Relaxed surfaces of BeTeB38As38 (P3)

Miller indices refer to the conventional cell with roughly a = 12.2 Å, c = 8.3 Å. A slab's termination, or an adsorbate's site, needn't be the most stable one. Unless it was free, the lattice is the bulk crystal's, which may come from another functional.

A (01-11) slab (76 As, 76 B, 2 Be and 2 Te atoms), relaxed in r2SCAN with the first 60 atoms held:
156
Lattice="12.2546 0 0 -6.1273 13.4841 0 0 0 27.0037" pbc="T T F"
B -0.965 7.718 11.147
B 5.188 3.212 11.172
B 5.187 12.186 11.173
As 1.436 1.939 11.344
As 7.523 6.416 11.295
As 1.408 10.916 11.302
B 8.466 2.576 11.698
As -1.481 5.805 11.737
B 2.379 7.07 11.653
B -3.763 11.546 11.686
As 4.719 1.289 11.807
As 4.719 10.265 11.791
B -0.479 1.882 12.189
B 5.648 6.419 12.167
B -0.477 10.931 12.177
As 8.01 0.642 12.314
As 1.971 5.137 12.261
As -4.245 9.619 12.298
B 2.844 1.288 12.708
B 8.927 5.777 12.667
B 2.838 10.285 12.675
As 5.206 4.491 12.813
As -0.96 9.011 12.785
As 5.182 13.456 12.803
Be 0 5.027 13.049
B 6.127 0.645 13.192
B 6.127 9.626 13.182
As 8.485 3.852 13.327
As 2.381 8.362 13.291
As -3.768 12.84 13.315
B 3.332 4.491 13.677
B -2.84 8.986 13.681
B 3.299 13.48 13.692
As -0.49 3.118 13.843
As 5.653 7.699 13.803
As -0.474 12.206 13.819
B 6.61 3.85 14.2
B 0.502 8.495 14.164
B -5.653 12.832 14.192
As 2.835 2.577 14.326
As 8.921 7.063 14.31
As 2.828 11.559 14.319
B 9.887 3.175 14.708
B 3.78 7.704 14.686
B -2.359 12.199 14.696
As 6.127 1.928 14.829
As 6.127 10.909 14.818
Te 0 6.44 14.852
B 0.949 2.534 15.208
B 7.053 7.062 15.201
B 0.945 11.584 15.206
As 9.411 1.269 15.338
As 3.336 5.772 15.324
As -2.842 10.266 15.303
B 4.24 1.935 15.701
B 4.244 10.912 15.697
As 0.482 0.624 15.835
As 6.604 5.132 15.835
B -2.019 6.428 15.784
As 0.476 9.677 15.847
As 5.614 11.102 7.13
As 5.743 3.017 7.235
As -0.408 7.534 7.257
As 9 1.924 7.694
As 2.857 6.327 7.655
As -3.242 10.825 7.661
B -2.101 12.444 7.75
B 10.103 3.589 7.758
B 3.975 7.979 7.768
B 5.623 7.732 7.94
Te -0.005 1.201 8.03
B -0.502 3.365 8.003
B -0.463 12.11 7.974
As 6.018 5.658 8.24
As -0.078 10.101 8.29
B 4.223 2.512 8.393
B -1.963 7.067 8.398
B 4.121 11.346 8.374
B 7.091 2.039 8.587
B 0.968 6.572 8.598
B 7.125 10.949 8.594
As 3.414 0.653 8.734
As 9.42 5.239 8.677
As 3.245 9.608 8.745
As 6.594 0.009 9.222
B 10.279 1.204 9.179
As 0.458 4.616 9.243
B 4.191 5.739 9.188
B -1.921 10.27 9.201
As 6.592 9.019 9.254
B 7.522 5.182 9.61
B 1.514 0.67 9.669
B 1.393 9.627 9.67
As 3.741 3.848 9.809
As -2.416 8.389 9.828
As 3.772 12.778 9.784
B -1.452 4.493 10.142
B 4.756 0.008 10.22
B 4.726 8.991 10.187
As 7.088 3.235 10.285
As 0.942 7.723 10.309
As -5.16 12.202 10.256
B 1.878 3.841 10.634
B 1.878 12.823 10.636
B 7.967 8.318 10.664
As 10.358 2.53 10.807
As 4.248 7.058 10.793
As -1.887 11.56 10.821
B 7.527 1.254 16.189
B 7.524 10.225 16.175
As 3.808 0.034 16.321
B 1.505 5.704 16.32
As 9.93 4.451 16.367
As 3.805 8.978 16.363
B 10.827 0.613 16.647
B 4.691 5.106 16.703
B -1.44 9.634 16.732
As 7.045 8.308 16.844
As 0.924 12.835 16.84
As 0.953 3.753 16.857
B 1.951 0.002 17.144
B 8.071 4.511 17.17
B 1.928 9.066 17.234
As 4.216 12.223 17.331
As 4.198 3.188 17.382
As -1.989 7.694 17.476
As 7.552 2.641 17.745
As -4.73 11.625 17.717
B -0.903 3.755 17.773
B 5.231 8.442 17.826
B -0.921 13.019 17.768
As 1.448 7.166 17.898
B 2.314 12.217 18.24
B 2.258 3.068 18.29
B 8.306 7.626 18.334
As 10.83 1.746 18.419
B -0.447 6.706 18.423
As -1.521 11.02 18.387
As 4.712 6.297 18.48
B 5.781 2.995 18.718
B 5.761 11.988 18.688
As 1.874 1.034 18.945
B 8.85 1.596 18.86
B 2.741 6.02 18.917
B -3.446 10.633 18.868
As 7.979 5.57 18.963
As 2.239 10.221 18.988
B -0.041 0.253 19.053
B 6.077 4.758 19.078
Be 0.221 10.397 19.381
As 5.534 0.846 19.493
As -0.572 5.017 19.456
As 5.533 9.815 19.496
As 8.004 0.128 19.859
As 1.923 4.487 19.862
As 7.998 9.121 19.864

A (10-11) slab (76 As, 76 B, 2 Be and 2 Te atoms), relaxed in r2SCAN with the first 56 atoms held:
156
Lattice="12.2546 0 0 6.1273 13.4841 0 0 0 27.2474" pbc="T T F"
As 8.467 7.254 11.305
B 11.306 12.851 11.33
As 7.536 2.555 11.475
B 10.33 8.105 11.52
As 12.745 11.386 11.571
B 9.417 3.408 11.705
B 14.622 12.212 11.834
As 11.778 6.634 11.873
As 10.847 1.924 11.989
B 13.7 7.452 12.032
B 12.732 2.77 12.213
As 16.025 10.71 12.16
As 2.842 5.965 12.314
B 5.645 11.558 12.367
As 1.884 1.274 12.498
B 4.718 6.839 12.529
B 3.763 2.147 12.693
As 7.048 10.058 12.658
As 6.127 5.34 12.822
B 8.922 10.897 12.865
As 5.174 0.658 12.97
B 8.01 6.193 13.036
B 7.068 1.496 13.192
As 10.284 9.367 13.153
Be 12.255 10.158 13.235
As 9.426 4.701 13.334
As 8.503 0.014 13.476
B 11.31 5.556 13.571
B 10.379 0.863 13.707
As 13.736 8.699 13.677
As 12.729 4.06 13.844
B 15.582 9.608 13.872
B 2.359 4.913 14.046
As 17.905 12.839 14.002
B 1.399 0.213 14.217
As 4.731 8.124 14.165
As 3.768 3.419 14.339
B 6.606 8.97 14.376
B 5.653 4.272 14.541
As 8.919 12.19 14.502
As 8.006 7.466 14.68
B 10.738 13.165 14.712
As 7.073 2.775 14.815
B 9.876 8.315 14.886
B 8.956 3.633 15.05
Te 12.255 11.572 15.038
As 11.32 6.845 15.189
B 14.273 12.48 15.249
As 10.372 2.14 15.348
B 13.22 7.669 15.394
As 15.588 10.896 15.513
B 12.255 2.992 15.561
As 14.618 6.182 15.696
B 17.457 11.763 15.725
As 1.408 1.493 15.855
B 4.244 7.055 15.877
As 13.728 3.587 7.081
As 5.459 7.584 7.413
As 6.363 12.766 7.368
As 4.775 2.876 7.467
As 9.778 11.725 7.637
B 3.242 4.181 7.752
As 8.822 7.014 7.799
As 8.038 2.219 7.937
B 8.261 13.083 7.938
B 15.98 8.549 7.982
Te 12.375 6.499 8.114
B 7.256 8.335 8.055
As 13.09 11.074 8.056
B 6.535 3.56 8.222
B 11.567 12.404 8.352
B 10.567 7.789 8.492
As 11.439 1.601 8.62
B 9.815 2.882 8.64
B 14.632 7.551 8.626
As 16.341 10.441 8.769
B 14.811 11.768 8.831
B 13.234 2.609 8.856
As 3.368 5.76 9.017
B 6.007 11.4 8.963
As 2.377 1.139 9.185
B 5.236 6.55 9.233
B 4.26 1.946 9.333
As 7.457 9.912 9.27
As 6.646 5.101 9.489
B 9.36 10.736 9.49
As 5.641 0.463 9.613
B 8.497 5.962 9.659
B 7.535 1.283 9.822
As 10.8 9.264 9.809
As 9.95 4.481 9.925
B 12.73 10.082 9.961
As 15.083 13.302 10.113
B 11.827 5.357 10.204
As 14.153 8.575 10.346
B 10.854 0.635 10.365
As 13.214 3.856 10.496
B 16.018 9.406 10.596
B 2.836 4.686 10.713
As 6.094 12.613 10.668
As 5.19 7.893 10.829
B 7.997 13.469 10.875
As 4.252 3.206 10.976
B 7.045 8.775 11.025
As 9.41 11.982 11.147
B 6.134 4.044 11.216
As 6.592 10.263 16.009
B 3.286 2.37 16.095
As 5.634 5.549 16.173
B 8.482 11.101 16.202
B 7.51 6.38 16.344
As 4.728 0.873 16.429
As 9.85 9.583 16.502
B 6.634 1.732 16.569
As 8.961 4.922 16.635
B 11.738 10.386 16.798
As 8.088 0.258 16.911
B 10.817 5.768 16.866
As 13.145 8.926 17.036
B 9.961 1.107 17.124
As 12.266 4.334 17.216
B 15.036 9.817 17.242
As 17.496 13.071 17.374
B 14.133 5.231 17.505
As 4.209 8.356 17.525
B 0.998 0.397 17.583
B 6.077 9.205 17.716
As 3.285 3.681 17.767
B 5.196 4.503 17.907
As 7.458 7.723 17.938
As 8.557 12.378 17.856
As 6.702 3.09 18.181
B 9.316 8.482 18.157
B 10.433 13.19 18.16
B 13.835 12.274 18.262
B 8.605 3.92 18.383
B 11.775 2.914 18.543
As 10.623 6.963 18.523
As 11.909 11.613 18.501
B 17.1 11.639 18.718
As 9.886 2.329 18.867
B 3.707 7.002 18.94
B 12.415 8.203 18.87
As 15.177 11.007 19.048
B 2.782 2.21 19.084
B 8.171 10.949 19.211
As 0.87 1.623 19.341
B 7.095 6.335 19.318
As 14.006 6.551 19.32
B 11.557 9.699 19.365
As 6.214 10.362 19.526
Be 5.658 1.983 19.63
As 5.162 5.69 19.684
As 8.79 5.415 19.9
As 9.546 9.597 19.93
As 3.985 0.799 19.989

A (11-20) slab (76 As, 76 B, 2 Be and 2 Te atoms), relaxed in r2SCAN with the first 77 atoms held:
156
Lattice="8.318 0 0 0 21.2257 0 0 0 28.3984" pbc="T T F"
B 5.552 4.629 11.373
As 7.633 4.647 11.377
B 2.772 11.709 11.361
As 4.838 11.708 11.354
As 2.082 18.746 11.39
B 8.313 18.745 11.381
As 2.082 9.795 11.805
B 8.313 9.803 11.809
B 5.552 16.868 11.843
B 2.772 2.726 11.853
As 4.838 2.732 11.856
As 7.633 16.855 11.857
As 2.08 0.824 12.347
B 8.311 0.826 12.341
B 5.574 7.88 12.297
As 7.644 7.896 12.306
B 2.781 14.981 12.303
As 4.861 14.97 12.313
B 2.781 5.971 12.777
As 4.861 5.985 12.782
As 2.08 13.088 12.761
B 8.311 13.082 12.762
B 5.574 20.129 12.802
As 7.644 20.129 12.784
B 5.533 11.171 13.216
As 7.597 11.185 13.17
As 2.073 4.077 13.258
B 8.315 4.072 13.257
B 2.787 18.22 13.265
As 4.867 18.227 13.258
B 2.849 9.157 13.625
B 5.546 2.177 13.732
As 7.626 2.175 13.745
As 4.903 9.234 13.705
B 0.012 16.319 13.736
As 2.089 16.325 13.733
B 2.781 0.273 14.216
As 4.861 0.271 14.201
As 2.08 7.314 14.188
B 8.311 7.318 14.192
B 5.574 14.442 14.196
As 7.644 14.426 14.206
B 2.849 12.654 14.639
B 5.546 5.438 14.667
As 7.626 5.428 14.659
As 4.903 12.546 14.665
B 0.012 19.589 14.658
As 2.089 19.589 14.665
B 2.773 3.538 15.141
As 4.852 3.538 15.141
Te 2.123 10.613 15.141
Be 8.15 10.613 15.141
B 5.56 17.688 15.141
As 7.639 17.688 15.141
As 2.073 1.637 15.615
B 8.315 1.639 15.62
As 7.597 8.62 15.631
B 5.533 8.667 15.62
B 2.787 15.797 15.618
As 4.867 15.788 15.616
B 2.772 6.791 16.082
As 4.838 6.785 16.086
As 2.082 13.911 16.101
B 8.313 13.903 16.106
As 7.633 20.949 16.062
B 5.552 20.955 16.08
As 2.073 4.898 16.55
B 8.315 4.902 16.546
B 2.787 19.047 16.54
As 4.867 19.049 16.549
B 5.533 12.001 16.586
As 7.597 12.034 16.622
B 5.546 2.998 17.024
As 7.626 3.01 17.019
B 0.012 17.156 17.029
As 2.089 17.15 17.025
As 4.903 10.059 17.054
As 7.843 12.719 7.535
As 4.959 10.863 7.926
B 5.821 12.75 7.998
B 0.687 14.352 8.036
As 2.167 8.904 8.387
As 7.915 16.034 8.443
B 2.985 10.789 8.477
As 4.801 14.259 8.842
B 5.916 15.982 8.822
As 7.706 6.971 8.887
B 0.198 8.846 8.943
B 2.247 14.181 8.892
B 0.685 17.664 8.951
As 4.938 5.087 9.369
B 5.747 6.96 9.444
As 7.911 19.326 9.363
As 2.047 12.235 9.496
B 8.311 12.173 9.514
As 2.183 3.197 9.826
B 2.106 17.421 9.84
As 4.93 17.449 9.81
B 5.919 19.208 9.771
Be 1.011 21.024 9.765
B 2.984 5.068 9.921
B 5.54 10.345 9.935
As 7.599 10.316 9.927
As 7.746 1.388 10.345
B 0.249 3.224 10.378
B 2.78 8.441 10.394
As 4.844 8.463 10.405
B 8.285 15.443 10.522
As 2.024 15.484 10.457
B 5.748 1.265 10.76
B 2.618 20.69 10.816
As 4.836 20.684 10.77
B 0.015 6.535 10.898
As 2.078 6.562 10.886
B 5.504 13.609 10.877
As 7.579 13.563 10.89
B 2.845 10.05 17.211
B 2.805 1.078 17.475
As 4.904 1.073 17.526
B 8.307 8.116 17.518
As 2.063 8.157 17.515
B 5.534 15.189 17.631
As 7.752 15.249 17.57
B 0.02 20.39 17.915
As 2.082 20.423 17.896
B 5.542 6.245 17.976
As 7.608 6.246 17.978
B 2.685 13.361 17.973
B 0.154 11.095 18.136
As 4.797 13.309 18.072
B 2.773 4.368 18.424
As 4.832 4.366 18.43
B 5.493 18.481 18.55
As 7.74 18.485 18.493
B 5.757 9.155 18.615
As 2.096 11.424 18.604
As 2.06 2.494 18.835
B 8.316 2.443 18.892
B 2.591 16.574 18.911
As 4.724 16.589 18.928
B 2.933 7.254 19.075
As 7.703 9.444 19.079
As 1.628 14.717 19.223
As 7.682 0.526 19.32
B 5.508 0.42 19.487
B 0.145 5.336 19.541
As 4.902 7.548 19.552
B 2.662 19.728 19.725
B 5.669 3.443 20
As 2.115 5.637 20.022
As 4.787 19.759 20.052
As 1.598 17.97 20.161
B 2.882 1.647 20.436
As 7.647 3.717 20.482
As 4.842 1.847 20.97
Te 1.572 0.057 21.18

A (0001) slab (76 As, 76 B, 2 Be and 2 Te atoms), relaxed in r2SCAN with the first 52 atoms held:
156
Lattice="12.2546 0 0 -6.1273 10.6128 0 0 0 28.8342" pbc="T T F"
As 7.048 0.277 12.69
As 3.77 1.097 12.7
As 0.49 1.993 12.654
As 9.42 2.716 12.7
As 6.127 3.538 12.695
As 2.843 4.37 12.69
As -0.482 5.185 12.683
As 8.491 5.965 12.69
As 5.192 6.8 12.7
As 1.878 7.603 12.683
As -1.396 8.438 12.683
As -4.646 9.192 12.654
As 4.156 10.041 12.654
Be 0 0 13.206
B 8.922 0.81 13.37
B 5.645 1.637 13.386
B 2.367 2.481 13.37
B -0.949 3.295 13.368
B 8.015 4.07 13.386
B 4.722 4.906 13.386
B 1.405 5.711 13.371
B -1.884 6.541 13.371
B 7.092 7.322 13.37
B 3.749 8.144 13.368
B 0.479 8.974 13.371
B -2.8 9.787 13.368
As 1.409 5.715 15.448
As -1.883 6.536 15.448
As 0.474 8.975 15.448
Te 0 0 15.497
As 8.919 0.818 15.456
As 5.651 1.637 15.464
As 2.376 2.48 15.456
As -0.953 3.299 15.454
As 8.012 4.075 15.464
As 4.72 4.901 15.464
As 7.087 7.315 15.456
As 3.747 8.138 15.454
As -2.794 9.789 15.454
B 0.941 3.822 16.146
B 0 7.075 16.148
B -3.288 7.887 16.146
B 2.347 9.517 16.146
B 2.019 0.585 16.223
B 10.738 1.456 16.223
B 7.526 2.179 16.162
B 4.251 3.006 16.162
B -2.364 4.642 16.155
B 6.605 5.428 16.162
B 3.29 6.244 16.155
B 5.625 8.572 16.223
B -0.925 10.34 16.155
Te 0 0 6.888
As 8.943 0.824 7.169
As 2.37 2.456 7.169
As -0.954 3.275 7.173
As 7.07 7.332 7.169
As 3.768 8.149 7.173
As -2.814 9.802 7.173
As 5.653 1.635 7.259
As 8.012 4.079 7.259
As 4.716 4.9 7.259
As 1.414 5.712 7.269
As -1.888 6.532 7.269
As 0.474 8.982 7.269
B 7.54 2.171 7.833
B 4.237 2.998 7.833
B 0.936 3.798 7.792
B -2.356 4.628 7.835
B 6.605 5.444 7.833
B 3.297 6.259 7.835
B 0 7.075 7.844
B -3.306 7.903 7.792
B 2.37 9.524 7.792
B -0.941 10.339 7.835
B 1.966 0.57 7.87
B 10.777 1.418 7.87
B 5.638 8.625 7.87
As 1.883 0.546 9.937
As 10.84 1.358 9.937
As 7.54 2.177 9.939
As 4.243 2.995 9.939
As 0.947 3.821 9.904
As -2.358 4.618 9.939
As 6.599 5.441 9.939
As 3.307 6.262 9.939
As 0 7.075 9.947
As -3.292 7.883 9.904
As 5.659 8.709 9.937
As 2.345 9.522 9.904
As -0.949 10.346 9.939
B 7.065 0.271 10.606
B 3.763 1.09 10.62
B 0.476 1.931 10.589
B 9.429 2.713 10.62
B 6.127 3.538 10.616
B 2.83 4.359 10.606
B -0.473 5.169 10.605
B 8.487 5.983 10.606
B 5.19 6.809 10.62
B 1.887 7.619 10.605
B -1.414 8.438 10.605
B -4.693 9.236 10.589
B 4.218 10.059 10.589
As 7.536 2.176 18.248
As 4.244 2.998 18.248
As 0.942 3.816 18.235
As -2.358 4.627 18.24
As 6.602 5.439 18.248
As 3.299 6.257 18.24
As 0 7.075 18.229
As -3.294 7.889 18.235
As 2.352 9.521 18.235
As -0.941 10.341 18.24
As 1.91 0.553 18.286
As 10.821 1.378 18.286
As 5.651 8.682 18.286
B 7.068 0.27 18.905
B 3.786 1.094 18.932
B 0.473 1.919 18.916
B 9.414 2.731 18.932
B 6.127 3.538 18.915
B 2.827 4.357 18.905
B -0.474 5.174 18.898
B 8.487 5.986 18.905
B 5.182 6.787 18.932
B 1.883 7.616 18.898
B -1.41 8.436 18.898
B -4.702 9.243 18.916
B 4.228 10.063 18.916
As 7.033 0.276 21.065
As 3.762 1.099 21.093
As 0.491 2.003 21.071
As 9.422 2.708 21.093
As 6.127 3.538 21.081
As 2.85 4.384 21.065
As -0.487 5.197 21.057
As 8.499 5.952 21.065
As 5.198 6.806 21.093
As 1.87 7.593 21.057
As -1.383 8.436 21.057
As -4.638 9.186 21.071
As 4.147 10.036 21.071
B 8.908 0.811 21.399
B 5.64 1.64 21.436
B 2.376 2.492 21.399
B -0.957 3.306 21.396
B 8.015 4.064 21.436
B 4.728 4.909 21.436
B 1.401 5.704 21.422
B -1.888 6.547 21.422
B 7.098 7.309 21.399
B 3.743 8.131 21.396
B 0.487 8.974 21.422
B -2.786 9.789 21.396
Be 0 0 21.526
